Relaxed structures from a DFT study of Cl substituting for Ru at the coincidence interface of RuAl(110) with Si-terminated 3C-SiC(111)

They can include metastable forms and reference structures, such as a clean host or a free molecule. Learned potentials proposed many of the starting structures, and made any amorphous part.

A slab (Al78C80ClRu77Si80, net moment 19 μB), relaxed in r2SCAN with the first 66 atoms held:
316
Lattice="-8.9482 8.4365 0 -5.9655 -12.6547 0 0 0 33.66" pbc="T T F"
Si -3.815 -3.89 14.043
Si -0.074 -0.059 14.044
Si -10.504 2.497 14.022
Si -5.266 -9.76 14.102
Si -7.515 -7.658 14.121
Si -4.512 -6.818 14.068
Si -9.772 -5.571 14.098
Si -6.78 -4.674 14.054
Si -11.979 -3.455 14.092
Si -9.026 -2.583 14.074
Si -6.049 -1.75 14.074
Si -3.044 -0.958 14.117
Si -11.249 -0.465 14.066
Si -8.294 0.38 14.081
Si -5.274 1.254 14.079
Si -2.323 2.077 14.072
Si -7.533 3.328 14.097
Si -4.564 4.195 14.066
Si -9.776 5.386 14.07
Si -6.815 6.277 14.053
C -4.012 -8.504 14.644
C -8.513 -4.281 14.636
C -10.742 -2.168 14.622
C -6.299 4.602 14.642
C -7.003 -9.369 14.675
C -9.242 -7.257 14.709
C -3.278 -5.556 14.661
C -11.516 -5.171 14.701
C -5.529 -3.414 14.696
C -2.553 -2.675 14.686
C -7.768 -1.312 14.749
C -4.812 -0.457 14.726
C -10.011 0.809 14.672
C -7.011 1.589 14.706
C -4.04 2.533 14.726
C -9.258 3.713 14.658
C -8.579 6.693 14.696
C -6.235 -6.356 14.803
C -13.73 -3.068 14.751
C -1.851 0.372 14.762
Ru -6.372 -0.106 16.366
Ru -6.388 -4.475 16.504
Ru -9.369 -4.341 16.546
Ru -3.488 -0.151 16.487
Ru -0.463 -0.214 16.475
Ru -9.481 -8.559 16.567
Ru -6.478 -8.618 16.611
Ru -12.351 -4.352 16.628
Ru -3.326 -4.41 16.563
Ru -9.439 -0.077 16.608
Al -11.008 1.851 16.601
Al -7.975 -6.51 16.725
Al -10.937 -6.439 16.668
Al -4.968 -2.362 16.663
Al -13.923 -2.303 16.742
Al -2.024 -2.256 16.685
Al -10.909 -2.214 16.676
Al -7.884 -2.237 16.699
Ru -12.575 -0.149 16.739
Al -7.847 1.945 16.654
Al -4.851 2.02 16.721
Ru -6.439 4.141 16.685
Al -7.944 6.161 16.658
Al -7.885 -10.7 16.758
Al -4.991 -6.472 16.762
Ru -9.382 3.953 16.754
Cl -2.34 2.091 4.449
Si -5.335 -9.698 6.504
Si -7.562 -7.609 6.514
Si -4.584 -6.766 6.509
Si -9.772 -5.515 6.517
Si -6.807 -4.665 6.517
Si -3.833 -3.818 6.507
Si -9.021 -2.558 6.514
Si -6.064 -1.709 6.512
Si -3.094 -0.872 6.512
Si -11.297 -0.417 6.506
Si -0.128 -0.046 6.51
Si -8.303 0.4 6.508
Si -5.325 1.242 6.512
Si -2.345 2.086 6.524
Si -10.545 2.509 6.503
Si -7.563 3.347 6.509
Si -4.58 4.196 6.514
Si -9.808 5.453 6.51
Si -6.838 6.281 6.514
Si -12.038 -3.396 6.847
C -7.068 -9.316 7.125
C -4.078 -8.464 7.129
C -9.296 -7.201 7.14
C -6.313 -6.359 7.136
C -3.33 -5.513 7.119
C -11.532 -5.1 7.1
C -8.545 -4.248 7.139
C -5.564 -3.402 7.129
C -13.778 -2.981 7.09
C -2.585 -2.56 7.131
C -10.779 -2.133 7.093
C -7.798 -1.292 7.133
C -4.82 -0.449 7.134
C -1.845 0.403 7.128
C -10.038 0.814 7.123
C -7.056 1.657 7.128
C -4.062 2.5 7.127
C -9.296 3.764 7.122
C -6.313 4.608 7.134
C -8.557 6.715 7.137
Si -7.054 -9.308 9.031
Si -4.072 -8.467 9.031
Si -9.287 -7.206 9.04
Si -6.306 -6.363 9.036
Si -3.326 -5.519 9.018
Si -8.535 -4.254 9.043
Si -5.557 -3.409 9.028
Si -2.584 -2.568 9.029
Si -7.787 -1.298 9.032
Si -4.815 -0.454 9.033
Si -1.84 0.385 9.032
Si -10.035 0.813 9.024
Si -7.051 1.653 9.027
Si -4.067 2.498 9.035
Si -9.293 3.756 9.023
Si -6.313 4.6 9.031
Si -8.555 6.705 9.039
Si -11.527 -5.102 9.064
Si -13.774 -2.984 9.057
Si -10.773 -2.138 9.061
C -6.554 -11.006 9.647
C -11.027 -6.79 9.649
C -5.057 -5.105 9.641
C -13.269 -4.681 9.646
C -2.077 -4.262 9.639
C -12.513 -1.731 9.646
C -9.524 -0.883 9.639
C -11.771 1.224 9.638
C -8.784 2.065 9.642
C -5.8 2.912 9.645
C -8.781 -8.896 9.661
C -5.803 -8.06 9.656
C -8.041 -5.947 9.662
C -10.274 -3.838 9.659
C -7.288 -2.992 9.653
C -4.313 -2.146 9.654
C -1.338 -1.306 9.655
C -6.545 -0.036 9.658
C -3.565 0.803 9.662
C -8.044 5.013 9.65
Si -5.049 -5.112 11.535
Si -2.075 -4.268 11.534
Si -9.524 -0.886 11.546
Si -11.764 1.212 11.536
Si -8.776 2.057 11.542
Si -5.796 2.916 11.546
Si -6.544 -11.004 11.554
Si -8.778 -8.89 11.566
Si -5.791 -8.067 11.564
Si -11.028 -6.793 11.555
Si -8.032 -5.955 11.564
Si -13.263 -4.684 11.552
Si -10.27 -3.843 11.575
Si -7.284 -2.996 11.552
Si -4.31 -2.155 11.552
Si -12.502 -1.735 11.561
Si -1.335 -1.319 11.557
Si -6.542 -0.034 11.559
Si -3.561 0.801 11.563
Si -8.044 5.001 11.551
C -3.81 -3.849 12.146
C -11.251 -0.473 12.145
C -10.515 2.471 12.135
C -5.283 -9.77 12.175
C -7.514 -7.635 12.196
C -4.548 -6.799 12.163
C -9.773 -5.544 12.182
C -6.776 -4.696 12.16
C -12.014 -3.437 12.172
C -9.008 -2.576 12.166
C -6.039 -1.73 12.176
C -3.068 -0.897 12.2
C -0.092 -0.046 12.16
C -8.276 0.367 12.167
C -5.286 1.23 12.178
C -2.311 2.06 12.175
C -7.527 3.307 12.17
C -4.55 4.177 12.154
C -9.775 5.424 12.16
C -6.808 6.278 12.155
Ru -6.449 -10.722 18.745
Al -7.959 -8.584 18.707
Ru -12.398 -6.478 18.741
Ru -3.46 -6.502 18.741
Ru -9.44 -6.445 18.728
Al -13.896 -4.377 18.741
Al -7.915 -4.359 18.678
Al -4.935 -4.379 18.679
Ru -9.409 -2.263 18.696
Ru -6.423 -2.257 18.671
Ru -12.41 -2.238 18.724
Ru -3.475 -2.237 18.697
Al -10.872 -0.155 18.742
Al -4.961 -0.153 18.698
Al -1.945 -0.173 18.73
Al -7.913 -0.147 18.703
Ru -3.437 1.927 18.742
Ru -9.437 2.001 18.664
Ru -6.417 1.953 18.695
Ru -9.422 6.148 18.677
Al -5.023 -8.594 18.824
Ru -6.464 -6.477 18.767
Al -10.938 -4.347 18.76
Al -10.99 4.079 18.792
Al -7.883 4.073 18.831
Al -4.9 4.068 18.75
Ru -9.41 -8.59 20.844
Al -10.908 -6.476 20.85
Ru -12.412 -4.372 20.85
Ru -9.414 -4.362 20.838
Ru -6.44 -4.361 20.811
Ru -3.486 -4.365 20.845
Al -13.898 -2.259 20.842
Al -10.904 -2.255 20.825
Al -7.925 -2.255 20.815
Al -4.954 -2.253 20.829
Al -1.974 -2.265 20.822
Ru -3.459 -0.161 20.836
Ru -0.472 -0.164 20.837
Ru -12.401 -0.146 20.85
Ru -9.412 -0.141 20.822
Ru -6.439 -0.148 20.815
Al -10.91 1.963 20.827
Al -7.939 1.963 20.807
Al -4.934 1.951 20.848
Ru -9.432 4.067 20.846
Al -7.931 6.165 20.831
Al -7.938 -10.716 20.866
Ru -6.475 -8.595 20.87
Al -7.952 -6.471 20.857
Al -4.953 -6.485 20.856
Ru -6.414 4.058 20.862
Al -4.95 -8.586 22.947
Al -13.899 -4.375 22.949
Al -10.908 -4.369 22.942
Al -7.925 -4.368 22.939
Al -4.965 -4.371 22.946
Ru -12.4 -2.261 22.947
Ru -9.421 -2.258 22.947
Ru -6.443 -2.259 22.948
Ru -3.463 -2.267 22.949
Al -7.93 -0.15 22.933
Al -10.908 -0.149 22.935
Al -4.947 -0.148 22.947
Ru -9.424 1.959 22.943
Ru -6.446 1.958 22.938
Al -10.92 4.067 22.941
Al -7.934 4.07 22.941
Ru -9.43 6.174 22.944
Ru -6.435 -10.701 22.954
Al -7.947 -8.595 22.981
Ru -12.403 -6.479 22.952
Ru -9.423 -6.474 22.966
Ru -6.446 -6.479 22.961
Ru -3.454 -6.477 22.958
Al -1.976 -0.151 22.952
Ru -3.459 1.954 22.993
Al -4.93 4.063 22.967
Ru -6.434 -8.59 25.047
Ru -12.404 -4.369 25.038
Ru -9.425 -4.372 25.035
Ru -6.443 -4.369 25.048
Ru -3.453 -4.367 25.031
Al -13.89 -2.259 25.045
Ru -9.428 -0.155 25.031
Ru -6.447 -0.153 25.033
Ru -12.399 -0.148 25.036
Ru -0.476 -0.147 25.036
Al -7.936 1.953 25.038
Ru -9.423 4.066 25.037
Ru -6.445 4.062 25.036
Al -7.934 6.177 25.049
Al -7.912 -10.697 25.058
Ru -9.425 -8.599 25.116
Al -10.927 -6.477 25.064
Al -7.923 -6.475 25.073
Al -4.947 -6.475 25.063
Al -10.915 -2.263 25.058
Al -7.936 -2.264 25.058
Al -4.962 -2.267 25.06
Al -1.957 -2.263 25.053
Ru -3.462 -0.148 25.097
Al -10.908 1.96 25.059
Al -4.975 1.953 25.05
Ru -6.403 -10.685 27.131
Al -7.86 -8.525 27.124
Al -4.931 -8.549 27.124
Al -13.895 -4.378 27.119
Al -10.92 -4.372 27.123
Al -7.957 -4.382 27.134
Al -4.922 -4.356 27.129
Ru -12.417 -2.257 27.149
Ru -3.449 -2.236 27.142
Al -10.912 -0.152 27.118
Al -7.947 -0.19 27.115
Al -5.02 -0.208 27.111
Al -1.907 -0.18 27.111
Ru -6.48 1.947 27.125
Ru -9.409 1.956 27.146
Al -10.91 4.073 27.119
Al -7.938 4.081 27.118
Al -5.019 4.102 27.117
Ru -12.424 -6.467 27.158
Ru -9.437 -6.499 27.152
Ru -3.436 -6.468 27.152
Ru -6.417 -6.442 27.165
Ru -9.441 -2.27 27.154
Ru -6.461 -2.294 27.158
Ru -9.413 6.17 27.154

A slab (Al78C80ClRu77Si80, net moment 20.2 μB), relaxed in r2SCAN with the first 66 atoms held:
316
Lattice="-8.9482 8.4365 0 -5.9655 -12.6547 0 0 0 33.66" pbc="T T F"
Si -3.815 -3.89 14.043
Si -0.074 -0.059 14.044
Si -10.504 2.497 14.022
Si -5.266 -9.76 14.102
Si -7.515 -7.658 14.121
Si -4.512 -6.818 14.068
Si -9.772 -5.571 14.098
Si -6.78 -4.674 14.054
Si -11.979 -3.455 14.092
Si -9.026 -2.583 14.074
Si -6.049 -1.75 14.074
Si -3.044 -0.958 14.117
Si -11.249 -0.465 14.066
Si -8.294 0.38 14.081
Si -5.274 1.254 14.079
Si -2.323 2.077 14.072
Si -7.533 3.328 14.097
Si -4.564 4.195 14.066
Si -9.776 5.386 14.07
Si -6.815 6.277 14.053
C -4.012 -8.504 14.644
C -8.513 -4.281 14.636
C -10.742 -2.168 14.622
C -6.299 4.602 14.642
C -7.003 -9.369 14.675
C -9.242 -7.257 14.709
C -3.278 -5.556 14.661
C -11.516 -5.171 14.701
C -5.529 -3.414 14.696
C -2.553 -2.675 14.686
C -7.768 -1.312 14.749
C -4.812 -0.457 14.726
C -10.011 0.809 14.672
C -7.011 1.589 14.706
C -4.04 2.533 14.726
C -9.258 3.713 14.658
C -8.579 6.693 14.696
C -6.235 -6.356 14.803
C -13.73 -3.068 14.751
C -1.851 0.372 14.762
Ru -6.372 -0.106 16.366
Ru -6.388 -4.475 16.504
Ru -9.369 -4.341 16.546
Ru -3.488 -0.151 16.487
Ru -0.463 -0.214 16.475
Ru -9.481 -8.559 16.567
Ru -6.478 -8.618 16.611
Ru -12.351 -4.352 16.628
Ru -3.326 -4.41 16.563
Ru -9.439 -0.077 16.608
Al -11.008 1.851 16.601
Al -7.975 -6.51 16.725
Al -10.937 -6.439 16.668
Al -4.968 -2.362 16.663
Al -13.923 -2.303 16.742
Al -2.024 -2.256 16.685
Al -10.909 -2.214 16.676
Al -7.884 -2.237 16.699
Ru -12.575 -0.149 16.739
Al -7.847 1.945 16.654
Al -4.851 2.02 16.721
Ru -6.439 4.141 16.685
Al -7.944 6.161 16.658
Al -7.885 -10.7 16.758
Al -4.991 -6.472 16.762
Ru -9.382 3.953 16.754
Si -5.339 -9.698 6.506
Si -7.563 -7.614 6.516
Si -4.584 -6.766 6.507
Si -9.772 -5.515 6.517
Si -6.808 -4.664 6.516
Si -3.834 -3.817 6.505
Si -9.021 -2.558 6.513
Si -6.063 -1.708 6.511
Si -3.092 -0.867 6.513
Si -11.297 -0.417 6.505
Si -0.132 -0.043 6.512
Si -8.303 0.4 6.507
Si -5.321 1.244 6.514
Si -2.345 2.087 6.516
Si -10.546 2.509 6.502
Si -7.563 3.347 6.508
Si -4.578 4.192 6.517
Si -9.808 5.454 6.509
Si -6.838 6.282 6.512
Si -12.039 -3.395 6.849
C -7.061 -9.309 7.135
C -4.078 -8.464 7.126
C -9.296 -7.202 7.14
C -6.314 -6.358 7.133
C -3.33 -5.513 7.117
C -11.532 -5.099 7.099
C -8.545 -4.248 7.138
C -5.564 -3.402 7.128
C -13.78 -2.98 7.09
C -2.586 -2.559 7.127
C -10.779 -2.133 7.092
C -7.797 -1.292 7.132
C -4.819 -0.448 7.133
C -1.842 0.394 7.137
C -10.039 0.814 7.122
C -7.056 1.657 7.125
C -4.073 2.503 7.138
C -9.296 3.764 7.121
C -6.312 4.609 7.13
C -8.556 6.716 7.133
Si -7.054 -9.307 9.035
Si -4.073 -8.467 9.031
Si -9.286 -7.206 9.04
Si -6.306 -6.364 9.034
Si -3.326 -5.519 9.017
Si -8.535 -4.254 9.042
Si -5.557 -3.408 9.027
Si -2.584 -2.567 9.027
Si -7.787 -1.298 9.031
Si -4.814 -0.453 9.033
Si -1.84 0.385 9.037
Si -10.036 0.813 9.023
Si -7.051 1.653 9.026
Si -4.067 2.498 9.039
Si -9.293 3.756 9.022
Si -6.313 4.6 9.03
Si -8.556 6.705 9.037
Si -11.527 -5.102 9.064
Si -13.775 -2.983 9.058
Si -10.773 -2.138 9.061
C -6.554 -11.005 9.648
C -11.027 -6.79 9.648
C -5.057 -5.104 9.64
C -13.269 -4.681 9.646
C -2.077 -4.261 9.637
C -12.514 -1.73 9.646
C -9.524 -0.883 9.638
C -11.771 1.224 9.636
C -8.784 2.065 9.641
C -5.802 2.913 9.648
C -8.044 5.014 9.648
C -8.781 -8.896 9.663
C -5.802 -8.059 9.659
C -8.041 -5.947 9.661
C -10.274 -3.838 9.659
C -7.288 -2.992 9.653
C -4.313 -2.146 9.653
C -1.337 -1.307 9.658
C -6.544 -0.036 9.657
C -3.565 0.803 9.663
Si -5.049 -5.112 11.534
Si -2.075 -4.268 11.533
Si -9.524 -0.886 11.546
Si -11.764 1.212 11.536
Si -8.776 2.058 11.541
Si -5.797 2.916 11.547
Si -6.544 -11.003 11.556
Si -8.778 -8.89 11.567
Si -5.79 -8.066 11.566
Si -11.028 -6.793 11.555
Si -8.032 -5.955 11.563
Si -13.264 -4.684 11.552
Si -10.27 -3.843 11.575
Si -7.284 -2.996 11.551
Si -4.31 -2.155 11.552
Si -12.502 -1.735 11.561
Si -1.335 -1.32 11.559
Si -6.542 -0.034 11.559
Si -3.561 0.801 11.564
Si -8.044 5.002 11.55
C -3.81 -3.849 12.146
C -11.251 -0.473 12.144
C -10.515 2.471 12.134
C -5.283 -9.769 12.176
C -7.514 -7.635 12.196
C -4.548 -6.798 12.164
C -9.773 -5.543 12.182
C -6.776 -4.695 12.16
C -12.014 -3.436 12.172
C -9.008 -2.576 12.165
C -6.039 -1.73 12.176
C -3.068 -0.897 12.2
C -0.092 -0.046 12.161
C -8.276 0.367 12.166
C -5.286 1.23 12.178
C -2.311 2.06 12.175
C -7.527 3.307 12.17
C -4.55 4.178 12.154
C -9.775 5.424 12.16
C -6.808 6.278 12.154
Ru -6.449 -10.723 18.745
Al -7.959 -8.584 18.706
Ru -12.399 -6.478 18.741
Ru -3.459 -6.502 18.741
Ru -9.44 -6.445 18.727
Al -13.898 -4.378 18.743
Al -7.915 -4.359 18.677
Al -4.935 -4.379 18.678
Ru -9.409 -2.264 18.695
Ru -6.423 -2.257 18.67
Ru -12.411 -2.238 18.725
Ru -3.475 -2.237 18.697
Al -10.872 -0.156 18.74
Al -4.959 -0.154 18.7
Al -1.944 -0.173 18.732
Al -7.912 -0.147 18.702
Ru -3.437 1.927 18.742
Ru -9.437 2.002 18.664
Ru -6.416 1.953 18.696
Al -4.899 4.068 18.75
Ru -9.423 6.148 18.676
Al -5.024 -8.594 18.823
Ru -6.464 -6.477 18.767
Al -10.941 -4.347 18.762
Al -10.99 4.079 18.792
Al -7.883 4.073 18.832
Ru -9.409 -8.59 20.843
Al -10.909 -6.475 20.848
Ru -9.415 -4.362 20.836
Ru -6.44 -4.36 20.809
Ru -3.486 -4.365 20.843
Al -13.904 -2.258 20.846
Al -10.905 -2.256 20.823
Al -7.925 -2.254 20.814
Al -4.954 -2.253 20.827
Al -1.971 -2.265 20.822
Ru -3.455 -0.162 20.842
Ru -0.473 -0.164 20.842
Ru -12.401 -0.146 20.847
Ru -9.411 -0.141 20.818
Ru -6.437 -0.148 20.814
Al -10.908 1.963 20.828
Al -7.937 1.964 20.808
Ru -9.432 4.067 20.846
Al -7.934 6.164 20.833
Al -7.938 -10.716 20.866
Ru -6.476 -8.595 20.868
Al -7.951 -6.47 20.855
Al -4.953 -6.485 20.854
Ru -12.417 -4.372 20.855
Al -4.93 1.95 20.852
Ru -6.412 4.057 20.861
Al -4.952 -8.588 22.941
Ru -12.404 -6.476 22.95
Al -10.908 -4.369 22.94
Al -7.928 -4.368 22.939
Al -4.965 -4.371 22.945
Ru -12.4 -2.261 22.943
Ru -9.422 -2.258 22.944
Ru -6.444 -2.26 22.944
Ru -3.462 -2.268 22.948
Al -7.932 -0.151 22.929
Al -10.904 -0.148 22.928
Al -4.942 -0.149 22.949
Ru -9.419 1.959 22.944
Ru -6.444 1.956 22.94
Al -10.918 4.067 22.939
Al -7.932 4.072 22.936
Ru -9.433 6.177 22.949
Ru -6.443 -10.704 22.962
Al -7.944 -8.594 22.982
Ru -9.424 -6.474 22.963
Ru -6.446 -6.478 22.959
Ru -3.455 -6.477 22.958
Al -13.914 -4.373 22.967
Al -1.972 -0.152 22.971
Ru -3.453 1.952 22.996
Al -4.927 4.062 22.962
Ru -6.425 -8.586 25.045
Ru -12.407 -4.368 25.033
Ru -9.434 -4.37 25.037
Ru -6.446 -4.369 25.043
Ru -3.452 -4.372 25.026
Al -13.894 -2.255 25.032
Ru -9.426 -0.159 25.029
Ru -6.447 -0.161 25.024
Ru -12.392 -0.142 25.022
Al -7.927 1.948 25.046
Ru -9.416 4.063 25.032
Ru -6.441 4.06 25.027
Al -7.933 6.181 25.04
Al -7.906 -10.689 25.093
Ru -9.424 -8.603 25.115
Al -10.929 -6.476 25.058
Al -7.928 -6.472 25.068
Al -4.948 -6.472 25.062
Al -10.921 -2.261 25.055
Al -7.94 -2.267 25.054
Al -4.96 -2.27 25.054
Al -1.959 -2.266 25.055
Ru -3.459 -0.144 25.118
Ru -0.493 -0.133 25.099
Al -4.965 1.947 25.051
Al -10.9 1.959 25.059
Al -7.871 -8.48 27.106
Al -4.929 -8.509 27.107
Ru -9.458 -6.477 27.148
Ru -3.428 -6.464 27.149
Al -13.883 -4.387 27.109
Al -7.969 -4.379 27.134
Al -4.936 -4.377 27.129
Al -10.946 -4.344 27.133
Ru -3.463 -2.293 27.14
Ru -12.457 -2.229 27.13
Al -10.915 -0.151 27.116
Al -7.937 -0.191 27.114
Al -5.017 -0.246 27.099
Ru -9.4 1.945 27.145
Ru -6.445 1.929 27.128
Al -7.909 4.042 27.116
Al -10.898 4.052 27.118
Al -5.015 4.106 27.11
Ru -9.389 6.121 27.142
Ru -6.377 -10.593 27.218
Ru -12.429 -6.47 27.151
Ru -6.427 -6.43 27.164
Ru -9.448 -2.264 27.15
Ru -6.468 -2.307 27.153
Al -1.944 -0.264 27.178
Cl -1.875 1.151 28.959
